Relaxed structures from a DFT study of these cases:
- tetrakis(dimethylamido)hafnium adsorbed on a full inhibitor layer of aniline (bound by aniline + OH* → C6H6N* + H2O; 3.8 per nm²) on a disordered RuO2 layer on Ru(0001), with 3.8 OH per nm² (a model of ruthenium's native oxide)
- the reaction Hf(NMe2)4 → C8H23HfN4* + H* (by C-H scission; Hf(NMe2)4 = tetrakis(dimethylamido)hafnium) at a full inhibitor layer of aniline (bound by aniline + OH* → C6H6N* + H2O; 3.8 per nm²) on a disordered RuO2 layer on Ru(0001), with 3.8 OH per nm² (a model of ruthenium's native oxide)
- the reaction [C6H5N]H* + Hf(NMe2)4 → [C6H5N]Hf(NMe2)3* + HNMe2 (Hf(NMe2)4 = tetrakis(dimethylamido)hafnium) at a full inhibitor layer of aniline (bound by aniline + OH* → C6H6N* + H2O; 3.8 per nm²) on a disordered RuO2 layer on Ru(0001), with 3.8 OH per nm² (a model of ruthenium's native oxide)
- tetrakis(dimethylamido)hafnium adsorbed on a full inhibitor layer of aniline (bound by aniline + OH* → C6H6N* + H2O; 3.8 per nm²), less one molecule per cell, on a disordered RuO2 layer on Ru(0001), with 3.8 OH per nm² (a model of ruthenium's native oxide)
- the reaction [C6H5N]H* + Hf(NMe2)4 → [C6H5N]Hf(NMe2)3* + HNMe2 (Hf(NMe2)4 = tetrakis(dimethylamido)hafnium) at a full inhibitor layer of aniline (bound by aniline + OH* → C6H6N* + H2O; 3.8 per nm²), less one molecule per cell, on a disordered RuO2 layer on Ru(0001), with 3.8 OH per nm² (a model of ruthenium's native oxide)
- the reaction O-H* + Hf(NMe2)4 → O-Hf(NMe2)3* + HNMe2 (Hf(NMe2)4 = tetrakis(dimethylamido)hafnium) at a full inhibitor layer of aniline (bound by aniline + OH* → C6H6N* + H2O; 3.8 per nm²), less one molecule per cell, on a disordered RuO2 layer on Ru(0001), with 3.8 OH per nm² (a model of ruthenium's native oxide)
- the reaction Hf(NMe2)4 → C8H23HfN4* + H* (by C-H scission; Hf(NMe2)4 = tetrakis(dimethylamido)hafnium) at a full inhibitor layer of aniline (bound by aniline + OH* → C6H6N* + H2O; 3.8 per nm²), less one molecule per cell, on a disordered RuO2 layer on Ru(0001), with 3.8 OH per nm² (a model of ruthenium's native oxide)

They can include metastable forms and reference structures, such as a clean host or a free molecule. Learned potentials proposed many of the starting structures, and made any amorphous part.

A slab (C44H60HfN10O29Ru91, net moment 2.5 μB), relaxed in r2SCAN+rVV10 with the first 25 atoms held:
235
Lattice="13.485 0 0 -6.7425 11.6784 0 0 0 32.5" pbc="T T F"
Ru 1.348 0.779 6
Ru 4.045 0.779 6
Ru 6.742 0.779 6
Ru 9.439 0.779 6
Ru 12.136 0.779 6
Ru 0 3.114 6
Ru 2.697 3.114 6
Ru 5.394 3.114 6
Ru 8.091 3.114 6
Ru 10.788 3.114 6
Ru -1.349 5.45 6
Ru 1.348 5.45 6
Ru 4.045 5.45 6
Ru 6.742 5.45 6
Ru 9.439 5.45 6
Ru -2.697 7.786 6
Ru 0 7.786 6
Ru 2.697 7.786 6
Ru 5.394 7.786 6
Ru 8.091 7.786 6
Ru -4.046 10.121 6
Ru -1.349 10.121 6
Ru 1.348 10.121 6
Ru 4.045 10.121 6
Ru 6.742 10.121 6
Ru 5.382 1.555 8.046
Ru -1.35 3.901 8.04
Ru 1.342 3.896 8.026
Ru 4.032 3.898 8.044
Ru 6.74 3.87 8.038
Ru 9.425 3.877 8.012
Ru -2.675 6.227 8.024
Ru -0.023 6.245 8.039
Ru 2.72 6.241 8.045
Ru 8.085 6.248 8.041
Ru -4.043 8.552 8.049
Ru -1.351 8.565 8.044
Ru 1.354 8.572 8.034
Ru 6.743 8.556 8.028
Ru -5.376 10.917 8.044
Ru -2.708 10.907 8.036
Ru 0.006 1.54 8.075
Ru 8.098 1.543 8.082
Ru 10.796 1.535 8.059
Ru 2.683 1.563 8.086
Ru 5.403 6.227 8.057
Ru 4.079 8.589 8.082
Ru 0.001 10.9 8.053
Ru 2.711 10.873 8.072
Ru 5.391 10.917 8.067
Ru 9.448 5.439 10.025
Ru 1.337 5.519 10.027
Ru 6.688 0.752 10.136
Ru 5.443 3.067 10.109
Ru 10.706 3.057 10.055
Ru -0.046 3.186 10.073
Ru 6.784 5.373 10.077
Ru 4.088 5.469 10.13
Ru -2.696 7.728 10.091
Ru -0.02 7.808 10.108
Ru 2.767 7.796 10.106
Ru 8.163 7.781 10.147
Ru 1.251 10.045 10.134
Ru -3.986 10.083 10.109
Ru -1.308 10.134 10.109
Ru 6.814 10.237 10.054
Ru 1.33 0.821 10.204
Ru 9.46 0.822 10.184
Ru 12.184 0.844 10.22
Ru 4.038 0.871 10.178
Ru 8.094 3.013 10.187
Ru 2.584 3.168 10.154
Ru -1.313 5.452 10.202
Ru 5.42 7.705 10.178
Ru 4.224 10.073 10.285
O 2.581 10.768 11.402
O 9.473 2.363 11.616
O -0.704 4.238 11.767
O -2.775 9.831 11.844
O 9.543 5.094 11.927
O 1.149 6.03 11.997
O 6.568 0.72 12.075
O 4.039 1.377 12.1
O 2.223 3.41 12.121
O 6.936 4.851 12.073
O 5.607 7.476 12.146
O 2.933 7.965 12.091
O 11.994 1.228 12.18
O 8.414 7.63 12.181
Ru 6.82 8.965 12.236
O 5.069 10.014 12.23
O 1.33 1.018 12.252
Ru 4.149 3.337 12.321
O 4.047 5.354 12.252
Ru 6.666 2.749 12.449
Ru 6.497 11.447 12.371
Ru -3.891 11.534 12.397
Ru -0.299 7.418 12.63
Ru 1.616 9.323 12.62
Ru -3.011 7.977 12.661
Ru -0.943 10.433 12.703
Ru -2.16 5.436 12.752
O -5.432 10.319 12.898
Ru 0.85 4.475 13.143
Ru 8.24 5.802 13.227
Ru 5.726 5.901 13.304
Ru 2.604 6.409 13.28
O -1.395 8.678 13.548
Ru 9.098 2.911 13.572
O 10.927 3.748 13.648
O 5.43 3.819 13.707
O -0.543 5.788 13.799
O 0.118 2.969 13.917
O -3.428 6.474 13.854
O 1.218 7.847 13.854
O 0.652 10.581 13.938
H 7.491 0.907 14.014
N -2.544 11.228 13.989
Ru 11.968 2.09 14.126
H 4.416 7.929 14.092
N 7.387 1.915 14.183
H 4.594 0.445 14.266
O 10.097 1.484 14.279
N 12.585 0.093 14.411
O 7.038 6.715 14.439
N 4.317 6.957 14.401
H -4.446 9.348 14.352
H 4.992 11.209 14.353
O 8.389 4.323 14.508
H 2.99 4.143 14.592
N 2.232 4.829 14.629
H 0.418 9.954 14.645
C -3.666 9.356 15.106
C -2.716 10.383 15.104
H 4.871 2.024 15.22
H 1.245 1.323 15.341
C 6.993 2.145 15.541
C 6.624 11.35 15.488
H 10.438 4.527 15.671
H 0.549 6.666 15.663
C 4.326 6.912 15.816
H 5.484 9.555 15.839
C 0.984 0.432 15.905
H 5.573 5.162 15.943
C 5.66 2.114 15.956
C 1.761 4.915 15.956
H 3.031 8.608 16.005
N 12.04 2.393 16.081
H 9.062 7.623 16.083
C -3.684 8.416 16.129
H 1.601 11.132 16.129
H 10.416 0.131 16.176
H 9.015 2.41 16.198
C 6.301 10.179 16.189
C -1.829 10.48 16.182
H -1.102 11.283 16.189
C 0.886 5.923 16.371
H -0.73 1.798 16.49
C 7.98 2.368 16.504
H 2.834 3.16 16.534
C 5.032 5.919 16.498
C 3.623 7.873 16.547
C 10.662 4.309 16.705
C 2.171 3.947 16.876
C 1.687 0.06 17.042
C 11.515 3.231 17.018
C -2.776 8.491 17.174
C -1.864 9.544 17.203
C 1.489 10.923 17.195
C 10.436 0.068 17.266
C 5.341 2.238 17.304
C 7.023 9.807 17.313
H 2.532 0.657 17.364
H 9.411 5.863 17.43
H 1.349 9.85 17.351
H 4.305 2.192 17.617
H 0.612 11.454 17.571
C 10.103 5.077 17.71
C 0.455 5.955 17.689
H 11.335 0.377 17.79
C 7.657 2.531 17.84
H 6.761 8.887 17.826
C -5.408 10.599 17.761
C 5.071 5.923 17.884
C 3.657 7.862 17.934
N 2.672 11.366 17.936
H -0.255 6.719 17.988
H -2.777 7.746 17.96
H -1.161 9.624 18.024
C 1.755 4.001 18.196
C 6.333 2.445 18.254
C -1.671 3.013 18.389
H 5.64 5.154 18.394
H 8.454 2.75 18.541
H 3.088 8.598 18.494
H -0.96 2.231 18.649
C 0.899 5.015 18.613
C 4.395 6.895 18.61
H -4.834 10.305 18.631
H 2.096 3.247 18.899
C 10.406 4.857 19.054
H 6.067 2.563 19.299
C -2.202 3.823 19.377
H 0.519 8.484 19.471
H 0.551 5.051 19.639
H 4.809 9.918 19.597
H 4.433 6.888 19.693
H 0.166 10.2 19.748
H 6.142 11.064 19.669
H 9.969 5.476 19.83
C 0.584 9.294 20.21
Hf 2.603 11.345 20.178
C 5.351 10.6 20.27
H -1.915 3.655 20.411
H 9.503 2.45 20.576
H 2.436 7.463 20.642
N 1.958 9.513 20.635
H 7.85 3.029 20.721
N 4.46 11.597 20.849
H 5.823 9.978 21.042
N 8.097 0.952 21.086
C 8.575 2.324 21.147
H -0.068 9.039 21.056
H 12.677 1.391 21.157
C 2.517 8.348 21.286
H 6.053 1.386 21.38
H 3.569 8.512 21.522
C 11.896 0.85 21.709
C 6.859 0.778 21.812
H -0.201 11.414 21.797
H 11.2 1.581 22.122
H 8.776 2.632 22.183
H 1.986 8.13 22.222
H 12.381 0.33 22.545
H 6.971 1.081 22.861

A slab (C36H36N6O29Ru91, net moment 3.4 μB), relaxed in r2SCAN+rVV10 with the first 25 atoms held:
198
Lattice="13.485 0 0 -6.7425 11.6784 0 0 0 27.5" pbc="T T F"
Ru 1.348 0.779 6
Ru 4.045 0.779 6
Ru 6.742 0.779 6
Ru 9.439 0.779 6
Ru 12.136 0.779 6
Ru 0 3.114 6
Ru 2.697 3.114 6
Ru 5.394 3.114 6
Ru 8.091 3.114 6
Ru 10.788 3.114 6
Ru -1.349 5.45 6
Ru 1.348 5.45 6
Ru 4.045 5.45 6
Ru 6.742 5.45 6
Ru 9.439 5.45 6
Ru -2.697 7.786 6
Ru 0 7.786 6
Ru 2.697 7.786 6
Ru 5.394 7.786 6
Ru 8.091 7.786 6
Ru -4.046 10.121 6
Ru -1.349 10.121 6
Ru 1.348 10.121 6
Ru 4.045 10.121 6
Ru 6.742 10.121 6
Ru 5.378 1.557 8.045
Ru -1.351 3.901 8.038
Ru 1.339 3.898 8.021
Ru 4.033 3.901 8.044
Ru 6.743 3.873 8.038
Ru 9.425 3.879 8.012
Ru -2.678 6.229 8.026
Ru -0.023 6.248 8.034
Ru 2.724 6.241 8.044
Ru 8.085 6.249 8.048
Ru -1.356 8.567 8.045
Ru 1.355 8.57 8.032
Ru 6.744 8.556 8.029
Ru -5.377 10.917 8.04
Ru -2.705 10.907 8.038
Ru 0.005 1.541 8.074
Ru 8.1 1.546 8.077
Ru 10.797 1.535 8.057
Ru 2.679 1.562 8.077
Ru 5.404 6.226 8.062
Ru -4.044 8.552 8.059
Ru 4.081 8.589 8.087
Ru -0.003 10.896 8.052
Ru 2.713 10.873 8.077
Ru 5.393 10.916 8.07
Ru 9.448 5.437 10.031
Ru 1.335 5.522 10.019
Ru 6.681 0.755 10.117
Ru 5.446 3.07 10.105
Ru 10.706 3.056 10.052
Ru -0.048 3.187 10.069
Ru 2.575 3.165 10.14
Ru 6.78 5.369 10.088
Ru 4.09 5.467 10.133
Ru -2.7 7.726 10.109
Ru -0.021 7.807 10.101
Ru 2.771 7.795 10.109
Ru 1.252 10.043 10.127
Ru -3.965 10.073 10.119
Ru -1.302 10.151 10.124
Ru 6.819 10.21 10.053
Ru 1.328 0.818 10.188
Ru 9.462 0.827 10.174
Ru 4.029 0.872 10.161
Ru 12.18 0.85 10.213
Ru 8.092 3.02 10.188
Ru -1.308 5.457 10.19
Ru 5.423 7.704 10.187
Ru 8.156 7.785 10.162
Ru 4.231 10.076 10.287
O 2.575 10.759 11.401
O 9.474 2.383 11.612
O -0.725 4.244 11.756
O 9.525 5.1 11.933
O -2.92 9.835 11.893
O 6.496 0.747 12.038
O 1.139 6.036 11.978
O 4.016 1.382 12.082
O 2.22 3.407 12.104
O 6.907 4.852 12.098
O 2.939 7.973 12.09
O 1.322 1.001 12.24
O 12.005 1.242 12.169
O 4.047 5.349 12.249
O 5.615 7.464 12.159
O 8.384 7.617 12.207
Ru 6.813 8.968 12.247
O 5.062 10.013 12.232
Ru 4.149 3.333 12.307
Ru 6.481 11.448 12.389
Ru 6.654 2.736 12.452
Ru -3.888 11.554 12.452
Ru -0.328 7.426 12.616
Ru 1.588 9.347 12.623
Ru -2.171 5.452 12.744
Ru -3.053 7.985 12.685
Ru -0.944 10.477 12.721
O -5.458 10.328 12.929
Ru 0.855 4.48 13.119
Ru 8.216 5.785 13.254
Ru 5.701 5.902 13.343
Ru 2.595 6.41 13.257
O -1.424 8.684 13.522
Ru 9.117 2.955 13.56
O 5.387 3.79 13.715
O 10.936 3.784 13.666
O 0.652 10.581 13.691
H 7.714 0.838 13.772
O -0.546 5.796 13.778
O 1.198 7.823 13.802
O 0.123 2.982 13.911
O -3.444 6.463 13.865
H 4.391 7.958 13.985
N -2.531 11.278 14.018
N 7.489 1.791 14.085
Ru 11.979 2.106 14.138
O 10.13 1.521 14.189
H 4.593 0.501 14.307
N 12.577 0.109 14.404
N 4.274 7.017 14.371
H -4.426 9.37 14.36
H 4.962 11.258 14.409
H 3.016 4.13 14.517
O 8.33 4.289 14.532
O 7.015 6.674 14.49
N 2.256 4.813 14.586
C -3.654 9.39 15.122
C -2.716 10.43 15.135
H 1.314 1.293 15.21
C 7.246 1.725 15.479
C 6.625 11.4 15.5
H 5.916 3.392 15.603
H 10.542 4.589 15.642
H 2.871 8.854 15.637
H 8.559 0.034 15.665
H 0.63 6.624 15.729
C 1.026 0.455 15.836
C 4.128 7.115 15.779
C 1.769 4.809 15.913
H 5.356 9.745 16.038
N 11.962 2.34 16.051
H -4.429 7.676 16.123
C 7.919 0.724 16.199
C 6.422 2.621 16.162
H 5.334 5.4 16.226
C -3.694 8.47 16.164
C -1.868 10.566 16.236
C 3.356 8.153 16.311
C 6.236 10.322 16.302
H -1.141 11.37 16.254
H 2.82 2.997 16.392
C 0.895 5.796 16.373
H -0.945 1.636 16.507
C 10.482 4.182 16.641
C 4.711 6.187 16.636
C 2.124 3.751 16.753
C 1.732 0.135 16.988
C 11.213 3.023 16.962
C -2.813 8.577 17.23
H 2.614 0.708 17.251
H 9.121 5.667 17.328
C -1.914 9.642 17.268
C 6.952 10.008 17.447
C 6.257 2.502 17.535
C 7.774 0.641 17.574
C 9.705 4.797 17.604
C 0.366 5.696 17.651
C 3.176 8.258 17.681
C -5.418 10.762 17.802
H 5.597 3.193 18.049
C 1.59 3.661 18.029
C 4.518 6.294 18.008
H -0.323 6.459 17.995
H -2.836 7.849 18.032
H 2.566 9.062 18.078
H 6.633 9.171 18.057
H -1.228 9.751 18.102
H 1.576 11.557 18.121
C 6.934 1.521 18.25
C 11.179 2.546 18.295
H 11.756 1.661 18.547
C 0.703 4.632 18.482
C 3.752 7.326 18.537
H 1.862 2.828 18.668
H 4.974 5.566 18.669
H -4.855 10.518 18.694
C 9.658 4.307 18.907
C 10.413 3.183 19.248
H 6.816 1.446 19.325
H 0.271 4.557 19.472
H 3.6 7.4 19.607
H 9.04 4.793 19.653
H 10.389 2.798 20.261

A slab (C36H36N6O29Ru91, net moment 3.4 μB), relaxed in r2SCAN+rVV10 with the first 25 atoms held:
198
Lattice="13.485 0 0 -6.7425 11.6784 0 0 0 27.5" pbc="T T F"
Ru 1.348 0.779 6
Ru 4.045 0.779 6
Ru 6.742 0.779 6
Ru 9.439 0.779 6
Ru 12.136 0.779 6
Ru 0 3.114 6
Ru 2.697 3.114 6
Ru 5.394 3.114 6
Ru 8.091 3.114 6
Ru 10.788 3.114 6
Ru -1.349 5.45 6
Ru 1.348 5.45 6
Ru 4.045 5.45 6
Ru 6.742 5.45 6
Ru 9.439 5.45 6
Ru -2.697 7.786 6
Ru 0 7.786 6
Ru 2.697 7.786 6
Ru 5.394 7.786 6
Ru 8.091 7.786 6
Ru -4.046 10.121 6
Ru -1.349 10.121 6
Ru 1.348 10.121 6
Ru 4.045 10.121 6
Ru 6.742 10.121 6
Ru 5.378 1.557 8.044
Ru -1.352 3.901 8.037
Ru 1.34 3.898 8.021
Ru 4.033 3.9 8.045
Ru 6.743 3.873 8.038
Ru 9.425 3.879 8.012
Ru -2.678 6.229 8.026
Ru -0.023 6.248 8.035
Ru 2.724 6.241 8.044
Ru 8.085 6.248 8.047
Ru -1.356 8.567 8.045
Ru 1.355 8.57 8.033
Ru 6.744 8.556 8.029
Ru -5.377 10.917 8.041
Ru -2.706 10.906 8.038
Ru 0.005 1.541 8.074
Ru 8.1 1.546 8.076
Ru 10.797 1.535 8.057
Ru 2.679 1.562 8.077
Ru 5.404 6.226 8.061
Ru -4.043 8.552 8.059
Ru 4.081 8.589 8.087
Ru -0.003 10.895 8.052
Ru 2.712 10.873 8.077
Ru 5.392 10.916 8.07
Ru 9.448 5.437 10.031
Ru 1.335 5.522 10.02
Ru 6.68 0.755 10.118
Ru 5.447 3.07 10.104
Ru 10.707 3.057 10.051
Ru -0.048 3.186 10.068
Ru 2.575 3.165 10.141
Ru 6.781 5.369 10.088
Ru 4.09 5.468 10.133
Ru -2.699 7.727 10.108
Ru -0.021 7.807 10.101
Ru 2.771 7.794 10.11
Ru 1.251 10.043 10.127
Ru -3.966 10.073 10.119
Ru -1.303 10.15 10.125
Ru 6.818 10.21 10.053
Ru 1.328 0.818 10.188
Ru 9.461 0.827 10.174
Ru 4.03 0.871 10.161
Ru 12.181 0.85 10.213
Ru 8.092 3.019 10.187
Ru -1.308 5.457 10.19
Ru 5.425 7.705 10.187
Ru 8.156 7.784 10.161
Ru 4.231 10.075 10.287
O 2.575 10.759 11.4
O 9.475 2.383 11.61
O -0.724 4.244 11.757
O 9.527 5.098 11.933
O -2.919 9.837 11.893
O 6.497 0.748 12.039
O 1.14 6.037 11.979
O 4.016 1.384 12.082
O 2.221 3.408 12.105
O 6.909 4.852 12.099
O 2.94 7.973 12.091
O 1.323 1.001 12.241
O 12.007 1.244 12.167
O 4.047 5.35 12.249
O 5.616 7.463 12.158
O 8.385 7.617 12.206
Ru 6.814 8.968 12.248
O 5.063 10.013 12.232
Ru 4.15 3.335 12.305
Ru 6.482 11.447 12.388
Ru 6.655 2.737 12.453
Ru -3.887 11.555 12.452
Ru -0.327 7.426 12.618
Ru 1.587 9.346 12.622
Ru -2.169 5.453 12.743
Ru -3.052 7.986 12.684
Ru -0.943 10.48 12.721
O -5.457 10.328 12.931
Ru 0.856 4.48 13.118
Ru 8.218 5.785 13.254
Ru 5.702 5.902 13.343
Ru 2.595 6.409 13.258
O -1.423 8.685 13.521
Ru 9.118 2.958 13.56
O 5.387 3.79 13.716
O 10.936 3.787 13.67
O 0.652 10.581 13.691
H 7.716 0.839 13.77
O -0.545 5.796 13.779
O 1.198 7.823 13.804
O 0.122 2.982 13.909
O -3.443 6.464 13.864
H 4.39 7.955 13.989
N -2.531 11.282 14.018
N 7.491 1.792 14.083
Ru 11.979 2.106 14.14
O 10.131 1.521 14.183
H 4.591 0.507 14.306
N 12.573 0.108 14.403
N 4.274 7.013 14.374
H -4.417 9.367 14.358
H 4.956 11.259 14.399
H 3.022 4.129 14.508
O 8.332 4.29 14.535
O 7.016 6.675 14.489
N 2.26 4.808 14.585
C -3.648 9.393 15.123
C -2.716 10.437 15.137
H 1.297 1.296 15.242
C 7.25 1.724 15.478
C 6.614 11.39 15.499
H 5.922 3.393 15.609
H 10.554 4.599 15.638
H 8.56 0.03 15.657
H 0.593 6.578 15.734
H 2.829 8.809 15.652
C 4.137 7.107 15.784
C 1.009 0.446 15.854
C 1.786 4.798 15.916
H 5.352 9.719 16.004
N 11.963 2.341 16.051
H -4.414 7.673 16.122
C 7.924 0.722 16.195
C 6.431 2.622 16.165
H 5.396 5.429 16.222
C -3.684 8.472 16.165
C -1.87 10.579 16.24
C 3.344 8.126 16.322
C 6.226 10.298 16.283
H -1.148 11.386 16.259
H 2.893 3.018 16.396
C 0.891 5.764 16.381
H 12.535 1.632 16.506
C 10.508 4.204 16.641
C 4.757 6.199 16.637
C 2.182 3.756 16.76
C 1.708 0.115 17.006
C 11.235 3.043 16.965
C -2.804 8.584 17.231
H 2.584 0.69 17.283
H 9.17 5.707 17.333
C -1.912 9.654 17.271
C 6.937 9.971 17.427
C 6.272 2.502 17.539
C 7.786 0.639 17.571
C 9.752 4.836 17.611
C 0.38 5.658 17.665
C 3.181 8.233 17.694
C -5.441 10.727 17.802
C 1.668 3.663 18.044
C 4.581 6.309 18.011
H -0.329 6.401 18.013
H -2.823 7.854 18.032
H 6.618 9.123 18.023
H 5.615 3.195 18.055
H 2.556 9.022 18.097
H -1.228 9.766 18.106
H 1.59 11.554 18.114
C 6.952 1.521 18.25
C 11.22 2.583 18.304
C 0.759 4.611 18.5
C 3.796 7.322 18.547
H 11.796 1.698 18.558
H 1.973 2.845 18.687
H 5.07 5.598 18.669
H -4.884 10.474 18.695
C 9.723 4.362 18.92
H 6.839 1.447 19.325
C 10.476 3.238 19.262
H 0.343 4.532 19.497
H 3.66 7.4 19.618
H 9.121 4.862 19.669
H 10.468 2.867 20.281

A slab (C44H60HfN10O29Ru91, net moment 2.5 μB), relaxed in r2SCAN+rVV10 with the first 25 atoms held:
235
Lattice="13.485 0 0 -6.7425 11.6784 0 0 0 32.5" pbc="T T F"
Ru 1.348 0.779 6
Ru 4.045 0.779 6
Ru 6.742 0.779 6
Ru 9.439 0.779 6
Ru 12.136 0.779 6
Ru 0 3.114 6
Ru 2.697 3.114 6
Ru 5.394 3.114 6
Ru 8.091 3.114 6
Ru 10.788 3.114 6
Ru -1.349 5.45 6
Ru 1.348 5.45 6
Ru 4.045 5.45 6
Ru 6.742 5.45 6
Ru 9.439 5.45 6
Ru -2.697 7.786 6
Ru 0 7.786 6
Ru 2.697 7.786 6
Ru 5.394 7.786 6
Ru 8.091 7.786 6
Ru -4.046 10.121 6
Ru -1.349 10.121 6
Ru 1.348 10.121 6
Ru 4.045 10.121 6
Ru 6.742 10.121 6
Ru 5.382 1.553 8.044
Ru -1.35 3.902 8.039
Ru 1.341 3.899 8.027
Ru 4.029 3.898 8.045
Ru 6.74 3.871 8.031
Ru 9.426 3.876 8.007
Ru -2.672 6.226 8.024
Ru -0.022 6.243 8.04
Ru 2.721 6.241 8.048
Ru 8.085 6.246 8.038
Ru -4.042 8.552 8.044
Ru -1.349 8.57 8.046
Ru 1.357 8.569 8.038
Ru 6.742 8.56 8.024
Ru -5.38 10.918 8.041
Ru -2.705 10.901 8.04
Ru 0.003 1.543 8.071
Ru 8.099 1.54 8.078
Ru 10.798 1.532 8.059
Ru 2.682 1.565 8.083
Ru 5.403 6.224 8.056
Ru 4.077 8.588 8.084
Ru -0.004 10.892 8.062
Ru 2.707 10.872 8.079
Ru 5.392 10.917 8.064
Ru 10.707 3.058 10.05
Ru 9.455 5.437 10.019
Ru 1.336 5.519 10.033
Ru 6.683 0.755 10.134
Ru 5.451 3.069 10.102
Ru -0.051 3.188 10.072
Ru 6.786 5.369 10.074
Ru 4.091 5.466 10.133
Ru -2.693 7.729 10.087
Ru -0.017 7.801 10.114
Ru 2.774 7.791 10.116
Ru 8.163 7.778 10.135
Ru 1.244 10.035 10.146
Ru -3.995 10.078 10.104
Ru 6.815 10.232 10.053
Ru 1.327 0.822 10.184
Ru 9.462 0.825 10.178
Ru 12.187 0.845 10.224
Ru 4.033 0.872 10.165
Ru 8.088 3.014 10.178
Ru 2.569 3.166 10.159
Ru -1.31 5.444 10.213
Ru 5.424 7.702 10.173
Ru -1.315 10.139 10.158
Ru 4.229 10.071 10.289
O 2.578 10.752 11.405
O 9.465 2.392 11.589
O -0.675 4.216 11.79
O -2.805 9.848 11.824
O 9.567 5.082 11.921
O 1.165 5.998 12.016
O 6.539 0.769 12.072
O 4.02 1.382 12.075
O 2.207 3.395 12.132
O 6.945 4.849 12.066
O 5.615 7.474 12.13
O 2.94 7.954 12.102
O 1.316 1.001 12.24
O 12.015 1.225 12.169
O 8.432 7.639 12.152
Ru 6.829 8.962 12.229
O 5.068 9.999 12.234
Ru 4.135 3.329 12.306
O 4.057 5.348 12.252
Ru 6.673 2.758 12.449
Ru 6.474 11.442 12.393
Ru -3.899 11.542 12.389
Ru -0.28 7.412 12.623
Ru -2.989 7.994 12.639
Ru 1.619 9.351 12.662
Ru -0.883 10.51 12.744
Ru -2.147 5.421 12.764
O -5.44 10.324 12.903
Ru 0.839 4.462 13.185
Ru 8.264 5.812 13.199
Ru 5.735 5.916 13.29
Ru 2.618 6.395 13.285
O -1.38 8.699 13.496
Ru 9.106 2.964 13.56
O 10.941 3.731 13.664
O 5.406 3.796 13.666
O 0.689 10.586 13.746
O -0.539 5.797 13.812
O -3.409 6.495 13.83
O 1.222 7.819 13.84
H 7.598 0.943 14.022
O 10.078 1.446 14.035
O 0.056 2.955 14.036
H 4.44 7.938 13.994
N -2.554 11.282 13.953
H 4.524 0.523 14.246
N 7.405 1.937 14.198
Ru 11.925 2.039 14.28
O 7.099 6.795 14.349
H -4.379 9.262 14.272
N 12.615 0.08 14.449
N 4.356 6.994 14.388
O 8.449 4.374 14.532
H 5.051 11.154 14.494
H 3.039 4.141 14.575
N 2.271 4.815 14.639
C -3.653 9.377 15.069
C -2.774 10.46 15.076
H 1.212 1.517 15.213
C 6.987 2.086 15.537
H 6.388 4.148 15.473
C 6.763 11.432 15.484
H -1.149 4.597 15.647
H 0.293 6.312 15.687
C 1.071 0.619 15.804
C 4.429 7.116 15.816
H 10.01 0.164 15.942
H 2.568 8.17 15.9
H 5.841 9.529 15.919
H 7.569 0.079 15.982
C 2.016 5.069 16
C 6.457 3.267 16.078
H 6.303 6.094 16.084
H -4.415 7.71 16.142
N 11.574 2.132 16.154
C -3.714 8.536 16.172
C 6.597 10.25 16.214
C -2.009 10.7 16.212
H -1.371 11.565 16.216
C -2.033 4.54 16.265
C 7.153 0.991 16.391
C 0.964 5.887 16.421
C 10.902 3.272 16.53
C 3.415 7.806 16.473
H 4.004 10.34 16.527
H 2.26 10.495 16.488
H 3.715 3.912 16.616
H -2.126 6.626 16.588
C 5.492 6.611 16.569
C 3.186 11.048 16.688
C -2.582 5.672 16.812
C 1.871 0.351 16.904
C 2.901 4.547 16.95
H 2.671 1.039 17.163
C 9.738 3.2 17.327
C -2.909 8.758 17.28
C -2.054 9.853 17.298
C 7.401 9.998 17.311
H 9.216 2.245 17.417
C 6.038 3.308 17.397
H 0.483 3.357 17.381
C 9.767 5.592 17.624
C 6.745 1.049 17.715
C -5.098 10.903 17.682
H 5.628 4.234 17.781
C 0.816 6.177 17.771
C 3.473 7.996 17.842
C 9.182 4.362 17.857
C 5.558 6.839 17.938
H 7.256 9.079 17.866
H 9.316 6.482 18.044
N 3.191 11.603 18.038
H 0.001 6.822 18.084
H -2.963 8.111 18.146
H 0.337 1.812 18.206
C 6.159 2.198 18.223
H -1.441 10.058 18.17
H 6.86 0.179 18.345
H -1.301 4.096 18.337
C 2.775 4.885 18.284
H 2.653 8.497 18.332
C 0.333 2.894 18.353
H 8.274 4.299 18.44
H 6.412 6.461 18.494
H 1.539 10.362 18.47
H -4.469 10.7 18.539
C 4.549 7.532 18.586
Hf 11.251 1.375 18.65
C 1.731 5.704 18.703
N -0.953 3.351 18.935
H 1.168 3.149 18.999
H 3.497 4.511 19.001
C 2.357 10.882 18.986
H 4.941 10.097 19.075
H 5.823 2.235 19.254
H 8.388 2.368 19.417
H 2.904 10.12 19.558
N 12.614 0.217 19.654
H 1.65 5.989 19.746
H 4.586 7.695 19.658
H 1.922 11.563 19.718
H 6.498 9.896 19.871
C 5.574 10.489 19.866
H 1.15 0.012 20.21
C -0.888 3.907 20.295
N 10.184 1.79 20.355
C 8.847 2.342 20.4
H -0.106 4.666 20.376
C 0.247 0.564 20.506
H 0.489 1.622 20.478
H -1.855 4.351 20.526
H 8.834 3.363 20.815
H 5.079 10.321 20.839
H 8.195 1.731 21.046
H -0.699 3.125 21.028
H 0.046 0.298 21.556
H 11.611 1.094 21.739
C 10.616 1.528 21.712
H 9.927 0.828 22.213
H 10.621 2.447 22.321
